Relaxed structures: amorphous SiO2/HfO2 with an oxide layer of 75% Ca and 25% U

Each slab has the added oxide between SiO2 below and HfO2 above. Learned potentials melted, quenched and relaxed it. DFT then relaxed only its middle, for up to 12 steps.

A slab (Ca6Hf24O108Si24U2), relaxed in r2SCAN:
164
Lattice="10.5 0 0 0 10.5 0 0 0 29" pbc="T T F"
O 0.076 7.246 5.103
O 2.615 6.814 5.279
O 7.717 6.801 5.632
O 3.907 4.44 5.684
O 1.752 9.341 5.745
O 5.443 2.107 5.77
O 6.523 4.466 5.821
O 3.986 0.092 5.929
O 5.176 6.732 5.921
Si 1.427 7.761 5.855
Si 9.23 7.217 6.032
Si 3.738 6.014 6.111
O 6.92 10.473 6.115
Si 5.208 3.607 6.247
O 9.103 8.836 6.218
Si 5.449 0.635 6.449
Si 6.545 5.991 6.388
Si 2.524 10.424 6.676
O 1.488 1.186 6.902
Si 8.323 10.082 6.886
O 9.348 0.839 7.088
O 10.342 3.313 7.117
O 9.539 5.99 7.076
O 1.266 7.563 7.471
Si 0.108 1.765 7.597
O 3.376 6.123 7.696
O 5.057 3.62 7.863
Si 10.142 4.735 7.897
O 6.45 5.825 8.039
O 5.37 0.556 8.068
O 2.964 9.984 8.195
O 7.96 9.428 8.312
O 1.083 5.178 8.507
Si 2.001 6.512 8.467
Si 5.653 4.68 8.926
Si 4.172 0.146 9.074
O 0.684 1.92 9.105
O 9.13 4.608 9.13
O 6.802 3.956 9.809
O 2.512 7.128 9.839
O 3.28 1.285 9.864
Si 8.366 9.327 9.904
O 4.492 5.016 10.012
O 9.364 0.067 10.238
Si 1.855 1.97 10.243
O 9.076 7.885 10.154
O 4.729 9.691 10.24
Si 8.297 4.118 10.466
O 9.138 2.711 10.665
O 2.388 3.448 10.657
O 7.15 9.398 11.036
Si 9.745 1.332 11.198
Si 3.661 4.29 11.202
O 5.953 1.262 11.277
O 0.539 6.45 11.281
O 0.89 1.344 11.44
O 8.581 5.518 11.431
Si 2.102 6.916 11.375
Si 9.496 6.918 11.414
Si 5.74 10.142 11.416
O 2.92 5.546 12.006
O 4.704 3.423 12.139
O 7.37 3.584 12.149
Si 6.102 2.571 12.249
O 2.342 8.13 12.301
O 9.05 1.021 12.63
O 9.285 7.682 12.807
O 5.233 9.637 12.89
O 10.353 4.485 13.059
O 2.226 3.167 13.543
O 6.557 1.811 13.651
Hf 8.378 4.739 13.712
Ca 0.896 8.773 13.7
Ca 7.325 8.265 13.809
Si 8.154 1.446 13.915
U 1.516 4.84 14.03
O 6.921 5.995 13.997
Si 4.478 9.711 14.449
O 8.69 2.801 14.589
O 0.923 6.688 14.622
O 2.855 9.567 14.729
O 8.204 0.07 14.765
O 4.649 0.766 14.913
Ca 2.298 1.478 15.175
O 3.12 5.16 15.321
O 5.375 8.632 15.306
O 9.321 5.251 15.471
Ca 5.391 6.139 15.568
O 8.385 7.995 15.782
O 1.169 3.538 15.89
O 0.205 9.02 16.093
O 6.364 3.651 16.22
Hf 10.029 6.98 16.207
Hf 5.49 1.853 16.38
O 3.631 2.741 16.445
Hf 8.861 9.863 16.549
Ca 9.436 3.304 16.707
Ca 2.354 9.363 17.03
O 6.895 0.564 17.211
O 1.461 0.985 17.249
U 2.547 4.202 17.265
O 1.311 5.922 17.278
O 9.409 1.114 17.461
O 4.244 0.235 17.608
O 4.42 5.22 17.696
O 7.331 6.038 17.674
O 3.999 8.088 17.962
Hf 5.717 9.348 18.083
Hf 6.499 4.258 18.184
O 9.895 7.236 18.258
O 7.884 9.057 18.263
O 5.459 2.497 18.44
O 0.452 3.74 18.52
O 8.042 3.061 18.648
Hf 7.834 1.128 18.963
Hf 0.786 1.558 18.996
O 2.68 2.811 19.003
Hf 0.481 5.723 19.186
Hf 7.929 7.116 19.19
Hf 4.016 1.353 19.3
Hf 4.331 6.605 19.268
O 5.996 7.865 19.453
O 5.901 0.167 19.672
O 2.3 0.288 19.739
O 2.487 5.653 19.672
O 9.535 0.508 19.806
O 5.864 5.307 19.797
O 9.135 5.469 19.822
O 0.656 1.476 21.392
O 4.147 1.476 21.391
O 7.653 1.471 21.389
O 0.659 6.723 21.373
O 4.142 6.724 21.374
O 7.652 6.718 21.37
O 0.654 4.194 21.584
O 4.154 4.195 21.585
O 7.654 4.189 21.575
O 0.657 9.448 21.574
O 4.152 9.448 21.575
O 7.654 9.444 21.568
Hf 2.404 0.067 21.872
Hf 5.905 0.061 21.867
Hf 9.406 0.061 21.867
Hf 2.404 5.311 21.863
Hf 5.905 5.306 21.858
Hf 9.404 5.305 21.858
Hf 0.654 2.724 22.979
Hf 4.154 2.725 22.978
Hf 7.654 2.722 22.975
Hf 0.656 7.971 22.959
Hf 4.152 7.973 22.96
Hf 7.655 7.97 22.954
O 5.904 1.426 23.344
O 9.404 1.424 23.347
O 2.403 6.679 23.338
O 5.902 6.677 23.325
O 9.405 6.674 23.326
O 2.403 1.429 23.354
O 2.404 3.873 23.397
O 5.907 3.871 23.397
O 9.401 3.869 23.396
O 2.404 9.121 23.391
O 5.906 9.117 23.386
O 9.403 9.114 23.384

A slab (Ca6Hf24O108Si24U2), relaxed in r2SCAN:
164
Lattice="10.5 0 0 0 10.5 0 0 0 29" pbc="T T F"
O 3.533 9.895 5.143
O 1.272 0.677 5.232
O 3.287 2.171 5.199
O 3.229 7.18 5.493
O 9.991 2.781 5.586
Si 2.821 0.724 5.746
O 2.45 4.68 5.71
O 9.232 0.253 5.935
O 5.011 3.895 5.887
Si 0.002 1.269 5.993
O 7.404 2.807 6.043
Si 3.462 3.5 6.106
Si 3.416 8.642 6.174
Si 2.376 6.126 6.404
Si 8.826 3.444 6.514
O 8.62 5.064 6.613
O 0.836 6.633 6.566
Si 6.089 3.212 6.89
O 1.993 8.897 6.97
O 4.726 8.61 7.107
O 7.237 9.408 7.061
Si 8.752 9.887 7.235
O 6.768 6.92 7.307
O 3.221 0.674 7.352
O 9.786 8.64 7.407
Si 0.744 7.982 7.496
O 0.48 1.343 7.553
O 5.498 1.942 7.712
O 3.233 3.182 7.705
Si 7.53 5.58 7.729
Si 6.188 8.374 7.725
O 6.457 4.384 7.942
O 3.021 6.167 7.919
O 9.069 2.975 8.056
Si 3.953 1.817 8.254
O 8.807 0.345 8.554
Si 9.789 1.639 8.613
O 1.084 7.573 9.029
O 8.352 5.835 9.07
Si 2.506 6.814 9.326
O 6.072 8.499 9.317
O 3.941 1.554 9.847
O 3.476 8.022 9.847
O 10.194 1.84 10.164
O 2.303 5.653 10.408
O 8.833 8.056 10.356
Si 4.912 8.471 10.437
Si 8.84 6.414 10.466
O 10.206 5.709 10.868
O 4.933 9.942 11.094
Si 4.173 0.862 11.334
O 8.54 0.155 11.466
O 5.274 7.314 11.509
Si 9.618 1.42 11.627
Si 1.179 5.635 11.61
O 7.699 6.074 11.596
Si 8.69 9.018 11.654
O 2.817 0.543 12.094
O 5.015 1.903 12.32
Si 6.643 7.051 12.317
O 8.856 2.643 12.381
O 1.234 4.325 12.545
O 1.33 6.922 12.546
O 7.347 8.515 12.509
O 9.908 8.846 12.619
Ca 1.547 9.129 12.619
O 0.261 0.982 12.666
Ca 1.992 2.347 13.176
Si 5.398 2.706 13.695
O 6.834 3.425 13.69
O 6.184 6.292 13.691
O 4.453 4.058 13.792
Si 8.412 3.101 13.887
Ca 9.316 10.383 14.084
O 3.463 6.441 14.24
Si 4.806 5.58 14.323
Ca 0.507 5.712 14.326
O 9.095 4.405 14.532
O 8.484 1.847 14.948
O 5.252 1.786 15.02
O 9.3 7.374 15.003
O 0.854 9.471 14.995
O 2.424 1.554 15.454
Ca 7.702 5.807 15.651
O 2.027 4.755 15.919
O 5.177 5.716 15.919
O 3.548 8.583 15.942
Hf 3.121 6.586 16.241
O 8.93 9.962 16.232
Hf 2.348 10.178 16.165
O 1.112 7.118 16.415
U 10.095 8.388 16.52
O 0.06 2.174 16.694
Hf 1.845 3.041 16.771
Hf 5.237 1.648 17.027
Hf 8.762 1.627 17.006
O 6.902 2.804 17.343
Ca 5.465 8.501 17.374
O 6.563 0.104 17.488
O 3.774 2.998 17.545
O 8.655 7.052 17.497
O 3.791 0.189 17.617
O 1.019 9.947 17.651
O 3.853 6.95 18.106
O 8.942 0.224 18.608
O 8.97 3.177 18.563
O 1.553 3.517 18.76
O 6.478 6.93 18.962
O 5.339 1.712 19.308
Hf 6.989 3.352 19.347
O 10.317 8.306 19.293
O 5.293 4.511 19.403
O 10.184 5.618 19.513
Hf 8.511 6.863 19.499
Hf 7.029 10.465 19.484
Hf 3.538 3.42 19.561
O 5.346 9.288 19.596
Hf 4.73 6.438 19.748
U 0.151 10.091 19.735
Hf 3.779 10.486 19.651
Hf 10.349 3.776 19.821
O 0.297 1.398 20.004
O 2.364 9.184 20.129
O 7.808 5.026 20.234
O 2.987 5.229 20.247
O 7.979 8.807 20.228
O 2.82 1.67 20.259
O 7.678 1.715 20.304
O 4.02 3.465 21.828
O 9.273 3.46 21.845
O 4.021 6.967 21.825
O 9.272 6.962 21.845
O 4.019 10.468 21.828
O 9.271 10.458 21.842
O 1.495 3.465 22.026
O 6.746 3.468 22.033
O 1.492 6.965 22.022
O 6.748 6.97 22.034
O 1.492 10.462 22.023
O 6.744 10.472 22.035
Hf 2.612 1.715 22.309
Hf 7.863 1.718 22.329
Hf 2.611 5.217 22.309
Hf 7.863 5.218 22.329
Hf 2.611 8.715 22.307
Hf 7.862 8.721 22.328
Hf 0.032 3.462 23.424
Hf 5.273 3.469 23.416
Hf 0.031 6.963 23.424
Hf 5.273 6.97 23.413
Hf 0.03 10.461 23.422
Hf 5.271 10.47 23.417
O 1.182 1.712 23.841
O 3.981 1.722 23.785
O 9.24 1.712 23.797
O 1.178 5.216 23.841
O 3.98 5.222 23.783
O 6.42 5.22 23.846
O 9.235 5.21 23.802
O 1.179 8.71 23.841
O 3.98 8.72 23.781
O 6.42 8.721 23.847
O 9.236 8.718 23.801
O 6.423 1.721 23.851

A slab (Ca6Hf24O108Si24U2), relaxed in r2SCAN:
164
Lattice="10.5 0 0 0 10.5 0 0 0 29" pbc="T T F"
O 6.418 1.572 5.334
O 4.098 6.416 5.335
O 6.151 4.342 5.36
O 1.29 6.825 5.379
O 8.534 3.008 5.507
O 9.166 7.465 5.479
O 7.341 9.453 5.641
O 0.769 2.7 5.906
Si 6.956 3.012 5.903
O 6.619 6.899 5.911
O 4.811 10.078 5.899
O 10.021 4.987 5.969
Si 5.498 5.743 5.967
Si 6.309 0.128 6.093
Si 10.364 6.546 6.109
Si 2.75 7.057 6.074
Si 7.791 7.989 6.194
Si 9.867 3.431 6.314
O 2.774 8.665 6.305
O 2.642 0.963 6.364
Si 3.431 10.082 6.728
Si 2.055 2.389 6.862
O 3.116 3.634 6.882
O 6.863 2.955 7.536
O 5.06 5.32 7.474
O 2.64 6.227 7.468
O 6.517 0.387 7.678
O 10.346 6.828 7.72
Si 3.524 4.917 7.827
O 8.091 8.083 7.801
O 9.66 3.035 7.889
O 3.594 10.123 8.334
O 1.585 2.335 8.42
Si 6.589 1.735 8.564
Si 9.029 7.041 8.64
O 8.13 5.674 8.814
Si 0.067 2.196 8.943
O 10.018 0.665 9.116
O 5.126 1.613 9.392
O 3.139 4.792 9.424
Si 4.405 0.104 9.636
O 7.736 1.639 9.697
O 5.504 9.52 9.936
O 6.467 7.172 9.998
O 9.692 7.504 10.028
O 8.025 9.491 10.005
Si 8.752 0.385 10.127
Si 7.117 5.694 10.101
O 6.423 4.273 10.213
O 0.068 2.834 10.442
Si 6.697 8.68 10.599
O 1.752 7.029 10.704
O 3.4 0.086 10.899
Si 2.624 5.626 10.851
Si 0.322 7.693 11.183
Ca 4.753 3.548 11.397
Ca 8.143 3.129 11.54
O 1.466 4.641 11.524
O 8.015 5.707 11.485
O 9.116 0.848 11.629
O 2.599 2.309 11.646
Si 1.153 3.093 11.664
O 0.318 9.227 11.691
O 3.904 5.561 11.755
O 6.775 8.67 12.153
Si 3.054 0.824 12.291
O 10.24 6.876 12.473
O 6.461 2.421 12.69
Si 8.949 5.984 12.756
Hf 10.354 0.17 13.026
O 0.481 2.441 12.988
O 9.427 4.476 13.086
O 1.908 0.175 13.218
O 4.344 1.091 13.201
Si 5.771 1.634 13.918
O 8.09 6.533 14.033
Ca 6.446 8.382 14.147
O 9.077 9.502 14.187
O 9.028 1.621 14.361
O 6.548 0.307 14.587
Hf 9.932 3.355 14.643
O 4.288 8.069 14.72
O 5.276 2.676 15.045
Si 8.318 6.115 15.636
O 8.654 4.512 15.7
U 2.824 8.833 15.693
O 3.557 0.075 15.784
U 8.557 0.086 15.764
Ca 3.125 2.298 15.775
O 0.978 3.61 15.828
O 0.129 0.243 15.892
O 1.783 7.249 15.967
O 9.42 7.108 16.225
O 6.843 6.301 16.286
O 7.617 1.338 16.855
Ca 6.039 3.859 16.882
O 7.044 8.984 17.312
Ca 5.577 0.251 17.529
O 4.281 8.693 17.498
O 4.526 2.238 17.597
O 4.663 5.628 17.615
O 1.709 9.193 17.556
O 1.879 1.903 17.694
Hf 0.35 7.448 17.695
O 9.66 9.256 17.731
O 9.809 2.026 17.773
Hf 5.811 7.308 17.794
Hf 0.583 3.611 17.855
O 10.268 5.464 17.938
Hf 0.585 0.354 18.118
O 7.537 3.864 18.692
O 2.166 4.031 18.937
O 2.102 7.092 18.918
O 7.345 7.062 19.1
Hf 8.378 2.019 19.227
Hf 3.381 2.068 19.174
Hf 3.486 5.525 19.22
Hf 3.145 9.006 19.229
Hf 8.264 9.068 19.162
O 7.28 0.346 19.277
Hf 8.689 5.449 19.256
O 1.991 0.186 19.544
O 4.478 0.219 19.57
O 9.817 7.389 19.576
O 9.774 0.328 19.711
O 9.87 3.706 19.726
O 4.643 7.349 19.671
O 4.535 3.775 19.77
O 3.411 2.031 21.32
O 8.661 2.031 21.323
O 3.411 5.533 21.32
O 8.661 5.532 21.322
O 3.412 9.031 21.32
O 8.662 9.029 21.322
O 0.689 2.028 21.522
O 5.94 2.03 21.518
O 0.689 5.527 21.52
O 5.94 5.529 21.517
O 0.69 9.028 21.519
O 5.939 9.03 21.517
Hf 4.829 0.281 21.804
Hf 10.079 0.276 21.807
Hf 4.828 3.78 21.803
Hf 10.077 3.777 21.808
Hf 4.827 7.28 21.802
Hf 10.077 7.277 21.808
Hf 2.165 2.027 22.907
Hf 7.414 2.029 22.908
Hf 2.165 5.527 22.907
Hf 7.414 5.529 22.907
Hf 2.166 9.026 22.906
Hf 7.413 9.029 22.907
O 1.02 0.276 23.332
O 3.462 0.279 23.276
O 6.269 0.28 23.329
O 8.71 0.278 23.28
O 1.019 3.778 23.335
O 3.46 3.779 23.275
O 6.269 3.781 23.331
O 8.71 3.78 23.281
O 1.021 7.277 23.332
O 3.461 7.28 23.278
O 6.269 7.28 23.329
O 8.71 7.28 23.282

A slab (Ca6Hf24O108Si24U2), relaxed in r2SCAN:
164
Lattice="10.5 0 0 0 10.5 0 0 0 29" pbc="T T F"
O 2.559 4.74 5.214
O 4.433 6.752 5.227
O 5.259 4.156 5.283
O 10.474 4.151 5.551
Si 4.066 5.213 5.661
O 2.59 8.597 5.66
O 5.133 9.379 5.723
O 5.955 1.586 5.768
O 10.284 9.016 5.938
O 7.864 3.404 5.961
Si 6.244 3.152 6.148
Si 4.122 8.143 6.066
Si 1.242 4.993 6.165
O 0.971 6.608 6.197
O 7.634 10.082 6.224
Si 6.064 0.06 6.382
Si 1.165 8.214 6.368
Si 9.262 3.897 6.625
Si 8.955 9.348 6.864
O 3.843 5.244 7.26
O 9.126 5.378 7.267
O 8.441 7.936 7.438
O 5.896 3.523 7.694
O 1.379 4.453 7.717
O 4.256 7.725 7.665
O 9.848 2.943 7.84
O 5.434 0.229 7.881
O 1.408 8.662 7.901
O 6.817 6.023 8.041
Si 8.358 6.497 8.117
O 9.446 10.3 8.078
Si 3.867 6.323 8.454
Si 0.545 3.571 8.814
Si 6.134 4.733 8.755
O 2.599 6.709 9.318
Si 1.839 8.195 9.402
Si 5.831 0.024 9.466
Si 8.907 0.096 9.54
O 4.83 5.422 9.49
O 7.389 10.09 9.546
O 1.58 2.66 9.592
O 8.812 6.734 9.628
O 7.281 4.193 9.834
O 10.057 4.26 9.978
O 2.491 9.416 10.109
O 5.561 1.447 10.191
O 8.94 1.601 10.151
O 0.598 7.667 10.343
O 5.166 9.406 10.439
O 9.871 9.963 10.652
Si 8.625 4.284 10.778
O 6.675 7.296 10.934
Si 8.229 6.965 11.123
O 3.126 1.544 11.241
Si 1.853 2.553 11.203
Si 10.49 8.675 11.423
Si 4.731 1.84 11.525
Si 5.508 8.234 11.543
Si 9.465 1.713 11.697
O 8.424 5.527 11.797
O 0.567 1.78 11.858
O 4.141 7.515 11.887
O 8.761 3.18 12.012
O 4.963 3.332 12.035
O 2.069 3.922 11.99
Ca 3.901 5.293 11.967
O 9.088 8.009 12.011
Ca 3.028 9.709 12.141
O 0.853 9.147 12.664
O 4.964 0.984 12.874
O 6.126 8.825 12.929
O 8.889 1.012 13.031
Ca 9.768 9.745 14.123
Hf 4.687 2.577 14.216
Hf 8.361 2.684 14.325
Ca 1.717 3.899 14.315
O 4.015 4.48 14.25
O 2.61 1.755 14.444
Si 5.518 8.757 14.445
O 3.964 9.293 14.428
O 6.562 3.066 14.56
O 9.241 4.419 14.828
O 2.406 6.125 15.092
O 5.556 7.254 15.097
O 6.487 9.713 15.31
Hf 2.933 0.104 15.506
O 1.086 9.689 15.675
O 8.633 1.383 15.779
O 4.728 1.305 15.857
O 8.869 8.704 15.943
U 3.928 5.935 16.105
Si 10.006 4.952 16.191
O 0.04 6.51 16.157
O 0.627 3.805 16.36
O 3.989 3.629 16.663
Ca 7.383 7.003 16.732
Hf 7.674 10.297 16.75
Hf 0.117 8.374 16.894
O 3.315 7.649 17.091
O 8.921 5.08 17.433
O 3.126 0.258 17.457
O 5.497 5.841 17.455
Ca 0.101 2.089 17.813
U 4.622 2.195 17.831
O 9.601 10.325 17.755
O 6.184 0.692 17.939
O 2.626 5.428 18.023
O 6.948 8.775 18.08
O 6.291 3.339 18.175
O 2.292 2.226 18.69
O 9.536 7.657 18.661
O 1.35 8.823 18.701
Hf 2.789 7.289 18.998
O 0.177 3.844 19.216
Hf 2.522 0.01 19.333
Hf 5.796 4.915 19.333
Hf 9.6 5.566 19.287
Hf 5.9 9.823 19.418
O 4.239 3.592 19.535
Hf 2.194 4.127 19.459
O 4 8.883 19.453
Hf 9.586 9.563 19.552
O 0.599 0.52 19.922
O 4.389 0.835 19.872
O 7.656 5.77 19.878
O 1.019 6.178 19.934
O 7.834 0.062 19.953
O 4.276 6.182 19.969
O 2.511 4.729 21.562
O 6.013 4.729 21.562
O 9.514 4.729 21.561
O 2.513 9.978 21.564
O 6.011 9.979 21.563
O 9.514 9.978 21.564
O 2.513 2.004 21.756
O 6.013 2.004 21.758
O 9.51 2.004 21.755
O 2.512 7.256 21.754
O 6.012 7.255 21.757
O 9.512 7.255 21.755
Hf 0.761 0.889 22.045
Hf 4.262 0.889 22.046
Hf 7.761 0.89 22.047
Hf 0.761 6.139 22.044
Hf 4.261 6.14 22.044
Hf 7.761 6.14 22.045
Hf 2.513 3.475 23.145
Hf 6.013 3.476 23.145
Hf 9.512 3.476 23.145
Hf 2.512 8.725 23.146
Hf 6.013 8.726 23.147
Hf 9.513 8.725 23.147
O 0.761 4.77 23.518
O 4.261 4.769 23.518
O 7.764 4.769 23.518
O 0.763 10.02 23.521
O 4.262 10.019 23.522
O 7.762 10.018 23.521
O 0.761 2.328 23.568
O 4.262 2.328 23.571
O 7.761 2.327 23.574
O 0.762 7.577 23.57
O 4.261 7.577 23.57
O 7.763 7.577 23.572

A slab (Ca6Hf24O108Si24U2), relaxed in r2SCAN:
164
Lattice="10.5 0 0 0 10.5 0 0 0 29" pbc="T T F"
O 8.712 0.802 5.199
O 0.924 1.578 5.314
O 3.571 0.845 5.366
O 9.361 3.34 5.441
O 3.072 6.178 5.355
O 2.744 3.464 5.455
O 8.337 8.736 5.641
O 6.132 10.405 5.598
Si 9.87 1.815 5.779
O 0.664 5.128 5.763
O 4.128 8.732 5.825
Si 2.43 1.911 5.883
O 8.807 6.131 5.851
Si 7.721 10.218 5.943
Si 2.249 4.91 6.004
Si 4.583 10.281 6.124
Si 9.651 4.77 6.185
Si 3.612 7.319 6.411
Si 8.448 7.494 6.681
O 4.711 6.505 7.29
O 9.931 1.533 7.383
O 7.008 7.413 7.375
O 2.352 7.602 7.421
O 2.51 1.845 7.51
O 2.392 4.998 7.628
O 7.852 10.403 7.555
O 4.439 0.126 7.727
O 9.295 4.494 7.758
O 9.434 7.773 7.959
O 7.606 2.42 8.051
O 6.715 4.896 8.139
Si 8.604 1.15 8.236
Si 6.062 6.389 8.15
Si 3.667 1.329 8.529
Si 7.96 3.932 8.51
Si 2.115 6.365 8.46
O 4.771 2.489 8.905
O 0.662 6.291 9.135
Si 9.972 7.344 9.381
O 5.744 6.979 9.616
O 3.122 6.576 9.72
O 8.974 0.93 9.774
O 3.135 0.61 9.888
O 8.319 4.041 10.076
O 0.028 8.687 10.058
O 8.79 6.654 10.261
Si 4.604 3.157 10.388
Si 4.387 7.207 10.478
O 3.188 3.659 10.759
O 4.118 8.765 10.844
Si 8.636 5.273 11.07
Si 3.266 10.124 11.18
Si 9.2 1.236 11.364
O 5.79 3.297 11.366
O 10.427 2.341 11.52
Si 0.252 9.13 11.588
O 1.803 9.67 11.739
O 4.685 6.222 11.757
O 9.99 4.974 11.898
O 9.796 10.354 11.996
O 7.857 1.674 12.101
O 7.394 5.249 12.138
O 3.869 0.487 12.392
Si 10.413 3.519 12.642
O 0.055 7.915 12.596
Si 6.022 6.012 12.722
Ca 3.318 4.542 12.784
O 6.514 7.499 12.968
Hf 7.098 3.129 13.296
O 1.22 4.037 13.426
O 6.002 10.062 13.509
O 2.254 6.567 13.565
O 9.236 3.175 13.659
Si 4.786 0.595 13.782
O 5.533 4.897 13.766
O 5.37 2.106 13.894
U 0.49 6.359 14.071
Si 6.276 8.598 14.161
Ca 1.734 9.809 14.313
O 9.395 5.808 14.765
O 7.67 8.627 14.947
O 3.837 0.192 15.026
O 4.953 8.144 14.975
O 7.393 3.416 15.241
O 0.458 7.984 15.314
O 0.954 1.008 15.392
Ca 9.7 2.407 15.836
Ca 5.293 3.55 15.846
O 2.232 9.281 16.455
Ca 7.99 5.292 16.681
Hf 4.233 9.011 16.667
Hf 7.691 8.642 16.931
Hf 2.165 1.288 16.952
O 3.879 2.346 17.013
O 1.041 3.006 17.101
O 6.538 6.95 17.129
O 6.045 9.79 17.076
O 9.264 7.274 17.339
Hf 0.499 8.686 17.297
O 4.061 4.803 17.383
O 9.216 9.996 17.357
O 9.198 3.69 17.939
O 4.042 7.48 17.995
O 6.309 3.644 18.176
O 3.677 10.484 18.158
O 0.93 0.086 18.352
O 1.066 7.151 18.387
U 4.157 3.591 18.804
Hf 0.727 3.589 18.985
Ca 5.932 0.13 19.139
Hf 6.013 7.081 19.07
O 7.609 8.429 19.084
O 7.788 1.435 19.231
O 2.297 2.178 19.175
Hf 9.399 0.221 19.281
O 2.294 4.861 19.311
O 7.648 5.695 19.327
Hf 7.905 3.502 19.383
Hf 9.3 6.989 19.366
Hf 2.811 6.916 19.462
Hf 2.55 0.078 19.729
O 4.886 1.999 19.902
O 10.261 1.966 19.91
O 10.207 5.231 19.91
O 4.831 5.557 19.881
O 10.044 8.868 19.878
O 2.24 8.732 20.045
O 5.117 8.698 19.98
O 3.628 0.102 21.526
O 8.881 0.096 21.524
O 3.629 3.589 21.517
O 8.883 3.607 21.516
O 3.634 7.078 21.523
O 8.886 7.107 21.515
O 0.907 0.098 21.731
O 6.153 0.099 21.72
O 0.906 3.6 21.718
O 6.158 3.598 21.704
O 0.913 7.101 21.715
O 6.159 7.095 21.706
Hf 5.037 1.85 22.007
Hf 10.294 1.85 22.009
Hf 5.038 5.345 22.001
Hf 10.293 5.353 22.002
Hf 5.045 8.844 22.004
Hf 10.294 8.848 22.014
Hf 2.378 0.096 23.114
Hf 7.625 0.1 23.105
Hf 2.378 3.596 23.105
Hf 7.622 3.602 23.097
Hf 2.377 7.092 23.108
Hf 7.627 7.098 23.097
O 3.668 1.849 23.483
O 1.227 1.851 23.539
O 6.475 1.855 23.53
O 8.914 1.857 23.471
O 3.667 5.336 23.477
O 6.473 5.349 23.526
O 1.224 5.351 23.535
O 8.914 5.357 23.468
O 1.229 8.842 23.544
O 3.669 8.84 23.471
O 6.478 8.846 23.528
O 8.917 8.849 23.48

A slab (Ca6Hf24O108Si24U2), relaxed in r2SCAN:
164
Lattice="10.5 0 0 0 10.5 0 0 0 29" pbc="T T F"
O 4.519 5.859 5.171
O 6.736 7.377 5.31
O 4.384 8.617 5.273
O 4.951 3.143 5.506
O 8.844 5.83 5.649
O 5.227 0.574 5.708
Si 5.155 7.275 5.694
O 8.979 3.137 5.847
O 2.621 10.382 5.96
O 0.638 4.596 6.105
Si 4.517 4.554 6.162
Si 8.043 7.101 6.245
Si 4.161 9.939 6.179
O 9.036 8.365 6.307
O 8.569 0.456 6.354
O 1.422 2.11 6.415
Si 9.541 4.578 6.364
Si 5.426 1.963 6.523
Si 8.461 1.982 6.869
O 3.075 4.313 6.856
Si 1.598 0.597 6.996
Si 1.624 3.633 6.969
O 6.899 2.22 7.088
Si 9.264 9.726 7.143
O 0.322 10.137 7.188
O 5.689 4.797 7.269
O 5.017 7.252 7.321
O 7.51 6.721 7.743
O 4.37 9.854 7.819
O 4.508 1.939 7.877
O 9.303 4.631 7.998
Si 6.006 6.187 8.041
O 9.339 2.092 8.251
O 2.257 0.732 8.474
O 1.1 3.578 8.522
O 8.564 9.489 8.611
Si 3.866 0.668 8.66
Si 10.008 3.449 8.883
O 5.98 5.88 9.626
O 2.865 5.59 9.872
Ca 5.463 3.31 9.991
O 4.293 0.727 10.204
Si 8.796 9.682 10.213
O 9.41 0.683 10.52
O 9.739 3.348 10.465
O 10.002 8.597 10.454
O 3.076 2.948 10.641
O 7.265 2.366 10.846
O 2.144 8.112 10.779
O 7.455 9.457 10.991
Si 8.811 2.061 11.117
Si 5.688 6.237 11.235
O 4.794 7.599 11.222
Si 3.387 1.562 11.398
U 2.177 4.892 11.358
Si 0.611 7.954 11.391
O 2.106 0.644 11.727
O 5.009 4.825 11.69
O 0.342 6.376 11.672
Si 3.331 7.832 11.884
O 6.973 6.488 12.19
Ca 6.045 10.421 12.255
O 4.481 1.795 12.529
O 2.953 6.45 12.611
O 9.198 2.074 12.705
O 0.745 8.918 12.732
O 1.417 4.071 12.794
O 3.357 9.175 12.84
Si 1.929 10.037 12.923
Ca 9.777 5.115 13.373
Ca 5.589 3.565 13.503
Si 7.109 7.184 13.705
O 6.604 8.694 13.709
O 7.783 3.92 13.845
O 6.886 1.409 14.011
Si 8.192 2.361 13.982
O 8.705 6.961 14.128
O 1.633 0.367 14.246
O 6.109 6.245 14.668
O 9.427 10.04 14.961
O 9.072 2.216 15.342
O 3.564 6.045 15.407
Ca 6.808 9.98 15.475
O 0.838 6.253 15.562
U 0.163 0.749 15.749
Hf 9.861 7.869 15.686
Si 5.076 6.474 15.935
O 1.279 2.182 16.118
O 0.92 9.07 16.179
O 4.955 8.043 16.333
Si 2.242 6.047 16.358
O 8.082 8.37 16.351
O 5.437 5.355 17.123
O 2.522 4.693 17.319
Ca 8.211 3.431 17.56
O 2.413 7.141 17.617
O 10.055 4.681 17.745
O 9.99 2.01 17.832
O 6.118 2.471 17.761
O 9.938 7.425 17.801
O 6.415 10.149 17.758
O 9.844 9.993 17.932
O 2.934 9.815 17.996
O 2.937 2.271 18.05
Hf 1.024 3.373 18.143
Hf 4.497 3.527 18.139
Hf 1.123 8.852 18.233
Hf 4.777 8.898 18.213
Hf 8.131 8.775 18.342
O 6.423 7.649 18.368
O 7.909 5.075 19.163
Hf 9.804 5.995 19.306
Hf 6.41 1.093 19.377
Hf 2.917 0.83 19.48
Hf 9.793 0.898 19.499
O 4.483 4.986 19.53
Hf 2.729 6.143 19.465
Hf 6.273 6.08 19.46
O 1.152 4.931 19.634
O 1.121 10.3 19.683
O 8.04 10.277 19.717
O 4.732 10.364 19.684
O 8.114 2.282 19.838
O 4.35 7.575 19.777
O 1.06 2.298 19.894
O 4.67 2.378 19.895
O 1.14 7.527 19.854
O 8.333 7.484 19.917
O 2.863 1.147 21.549
O 2.859 6.403 21.525
O 6.353 6.398 21.529
O 9.851 6.399 21.526
O 6.355 1.145 21.551
O 9.85 1.144 21.552
O 2.86 3.673 21.735
O 6.355 3.671 21.745
O 9.856 3.67 21.74
O 2.862 8.93 21.723
O 6.364 8.928 21.726
O 9.86 8.928 21.724
Hf 1.108 2.559 22.032
Hf 4.607 2.555 22.037
Hf 8.105 2.557 22.038
Hf 1.11 7.813 22.003
Hf 4.611 7.811 22.005
Hf 8.11 7.81 22.007
Hf 2.859 5.151 23.114
Hf 6.355 5.151 23.121
Hf 9.857 5.151 23.116
Hf 2.863 10.389 23.127
Hf 6.362 10.389 23.13
Hf 9.86 10.389 23.129
O 1.109 1.184 23.502
O 4.609 1.183 23.511
O 8.104 1.185 23.512
O 1.109 4.003 23.55
O 1.107 6.443 23.475
O 4.605 6.443 23.482
O 8.104 6.443 23.483
O 1.111 9.241 23.541
O 4.613 9.239 23.541
O 8.114 9.24 23.546
O 4.604 4.001 23.557
O 8.107 4.004 23.555
